Relaxed structures: I4/mmm TiAl3(001) on Cmc21 SrBi2Ta2O9(100)

2 cells of TiAl3(001) on 1 of SrBi2Ta2O9(100), with [1-10] along [001]; the film is strained by +2.5% and +2.3% in the plane and −1.0% along its normal. The learned potential PET-MAD placed the film on the substrate, for up to three pairs of terminations. DFT then relaxed up to 6 Å on each side of the interface, with the rest of the substrate held and the rest of the film rigid, and the same atoms of each slab alone.

The interface (18 Al, 8 Bi, 36 O, 4 Sr, 8 Ta and 6 Ti atoms), relaxed in r2SCAN+rVV10:
80
Lattice="5.518 0 0 0 5.5331 0 0 0 50.4" pbc="T T F"
O 1.393 0.342 6.931
O 4.155 5.213 6.931
Bi 5.297 0.95 8.04
Bi 2.537 4.596 8.028
O 2.872 0.779 9.341
O 0.115 4.758 9.342
Ta 2.834 1.353 11.143
O 4.294 2.709 11.081
O 1.533 2.82 11.087
Ta 0.074 4.178 11.141
O 1.445 0.042 11.601
O 4.205 5.49 11.602
Sr 0.034 1.392 13.219
O 2.891 1.611 13.219
O 0.132 3.922 13.219
Sr 2.792 4.141 13.219
O 1.41 0.084 14.931
O 4.169 5.449 14.931
Ta 2.833 1.373 15.32
O 4.364 2.648 15.32
O 1.605 2.885 15.32
Ta 0.073 4.16 15.32
O 2.911 1.032 17.169
O 0.152 4.501 17.169
Bi 5.305 1.216 18.163
Bi 2.546 4.317 18.163
O 1.296 0.055 19.44
O 4.055 2.712 19.375
O 1.296 2.821 19.375
O 4.055 5.478 19.44
Bi 2.546 1.55 20.651
Bi 5.305 3.983 20.651
O 0.152 1.734 21.646
O 2.911 3.799 21.646
O 1.605 0.118 23.495
Ta 0.073 1.393 23.494
Ta 2.833 4.14 23.494
O 4.364 5.415 23.495
O 4.169 2.682 23.883
O 1.41 2.851 23.883
O 0.132 1.156 25.596
Sr 2.792 1.375 25.596
Sr 0.034 4.158 25.596
O 2.891 4.378 25.596
O 4.222 2.728 27.28
O 1.432 2.774 27.324
O 4.26 5.516 27.633
O 1.477 0.018 27.68
Ta 0.068 1.394 27.687
Ta 2.839 4.1 27.689
O 2.961 3.865 29.496
O 5.514 1.613 29.661
Bi 0.128 4.708 30.355
Bi 2.86 0.517 30.546
Al 5.434 1.829 31.527
O 1.544 2.467 31.795
O 4.51 3.328 32.006
Ti 3.009 2.51 32.845
Ti 4.307 5.2 32.943
Al 1.582 5.233 33.164
Al 0.166 1.16 35.046
Al 2.973 1.087 35.185
Al 0.21 3.945 35.151
Al 2.993 3.915 35.188
Al 1.613 2.516 37.196
Ti 4.389 2.516 37.204
Ti 1.621 5.286 37.206
Al 4.389 5.289 37.204
Al 0.252 1.137 39.308
Al 3.007 1.136 39.306
Al 0.249 3.902 39.306
Al 3.011 3.903 39.308
Ti 1.629 2.521 41.44
Al 4.387 2.523 41.365
Al 1.628 5.29 41.365
Ti 4.388 5.287 41.44
Al 0.249 1.139 43.431
Al 3.008 1.142 43.433
Al 0.249 3.909 43.433
Al 3.008 3.905 43.431

The strained slab of I4/mmm TiAl3(001) alone (18 Al and 6 Ti atoms), relaxed in r2SCAN+rVV10:
24
Lattice="5.518 0 0 0 5.5331 0 0 0 24" pbc="T T F"
Ti 1.692 2.455 6.828
Al 4.451 2.455 6.77
Al 1.692 5.222 6.77
Ti 4.451 5.222 6.828
Al 0.312 1.072 8.902
Al 3.071 1.072 8.902
Al 0.312 3.839 8.902
Al 3.071 3.839 8.902
Al 1.692 2.455 10.978
Ti 4.451 2.455 11.042
Ti 1.692 5.222 11.042
Al 4.451 5.222 10.978
Al 0.314 1.072 13.128
Al 3.07 1.071 13.127
Al 0.311 3.838 13.127
Al 3.073 3.839 13.128
Al 4.449 2.459 15.185
Al 1.69 5.225 15.185
Ti 1.691 2.456 15.26
Ti 4.45 5.223 15.26
Al 0.311 1.074 17.252
Al 3.07 1.078 17.253
Al 0.311 3.844 17.253
Al 3.07 3.841 17.252

The interface (18 Al, 8 Bi, 36 O, 4 Sr, 8 Ta and 6 Ti atoms), relaxed in r2SCAN+rVV10:
80
Lattice="5.518 0 0 0 5.5331 0 0 0 50.4" pbc="T T F"
O 1.393 0.342 6.68
O 4.155 5.213 6.68
Bi 5.297 0.95 7.79
Bi 2.537 4.596 7.778
O 2.872 0.779 9.091
O 0.115 4.758 9.091
O 4.294 2.709 10.83
O 1.533 2.82 10.836
Ta 2.834 1.353 10.892
Ta 0.074 4.178 10.891
O 1.445 0.042 11.35
O 4.205 5.49 11.351
Sr 0.034 1.392 12.968
O 2.891 1.611 12.968
O 0.132 3.922 12.968
Sr 2.792 4.141 12.968
O 1.41 0.084 14.681
O 4.169 5.449 14.681
Ta 2.833 1.373 15.069
O 4.364 2.648 15.069
O 1.605 2.885 15.069
Ta 0.073 4.16 15.069
O 2.911 1.032 16.918
O 0.152 4.501 16.918
Bi 5.305 1.216 17.912
Bi 2.546 4.317 17.912
O 4.055 2.712 19.124
O 1.296 2.821 19.124
O 1.296 0.055 19.189
O 4.055 5.478 19.189
Bi 2.546 1.55 20.401
Bi 5.305 3.983 20.401
O 0.152 1.734 21.395
O 2.911 3.799 21.395
O 1.605 0.118 23.244
Ta 0.073 1.393 23.243
Ta 2.833 4.14 23.243
O 4.364 5.415 23.244
O 4.169 2.682 23.632
O 1.41 2.851 23.632
O 0.132 1.156 25.345
Sr 2.792 1.375 25.345
Sr 0.034 4.158 25.345
O 2.891 4.378 25.345
O 4.198 2.715 26.984
O 1.439 2.808 27.067
Ta 0.064 1.369 27.424
Ta 2.835 4.113 27.429
O 4.321 5.446 27.378
O 1.537 0.038 27.466
O 5.479 1.824 29.247
O 3.101 3.824 29.294
Bi 5.104 3.717 30.13
Bi 2.261 0.522 30.971
O 4.803 2.608 31.918
O 2.032 2.682 31.906
Al 0.685 2.675 33.114
Al 3.416 2.745 33.084
Al 0.825 5.443 33.356
Al 3.56 5.482 33.367
Ti 4.923 4.09 35.212
Ti 2.159 1.345 35.261
Al 4.918 1.354 35.298
Al 2.163 4.093 35.308
Al 0.785 2.715 37.363
Al 3.54 2.709 37.362
Al 0.78 5.478 37.355
Al 3.539 5.473 37.354
Ti 4.921 1.324 39.439
Ti 2.162 4.091 39.439
Al 2.16 1.325 39.502
Al 4.919 4.092 39.502
Al 0.781 2.709 41.625
Al 3.541 2.707 41.625
Al 0.782 5.474 41.625
Al 3.54 5.476 41.625
Ti 2.159 1.323 43.652
Al 4.918 1.323 43.75
Al 2.159 4.089 43.75
Ti 4.918 4.089 43.652

The strained slab of I4/mmm TiAl3(001) alone (18 Al and 6 Ti atoms), relaxed in r2SCAN+rVV10:
24
Lattice="5.518 0 0 0 5.5331 0 0 0 24" pbc="T T F"
Al 0.811 2.706 6.757
Al 3.57 2.705 6.757
Al 0.811 5.472 6.757
Al 3.57 5.472 6.757
Ti 2.19 1.322 8.716
Ti 4.949 4.089 8.716
Al 4.949 1.322 8.837
Al 2.19 4.089 8.837
Al 0.81 2.706 10.859
Al 3.569 2.706 10.859
Al 0.81 5.472 10.859
Al 3.569 5.472 10.859
Ti 4.948 1.322 12.942
Ti 2.189 4.089 12.942
Al 2.188 1.323 13.005
Al 4.947 4.09 13.005
Al 0.808 2.707 15.129
Al 3.569 2.705 15.128
Al 0.81 5.471 15.128
Al 3.567 5.473 15.129
Ti 2.187 1.32 17.155
Ti 4.946 4.087 17.155
Al 4.945 1.32 17.253
Al 2.186 4.087 17.253
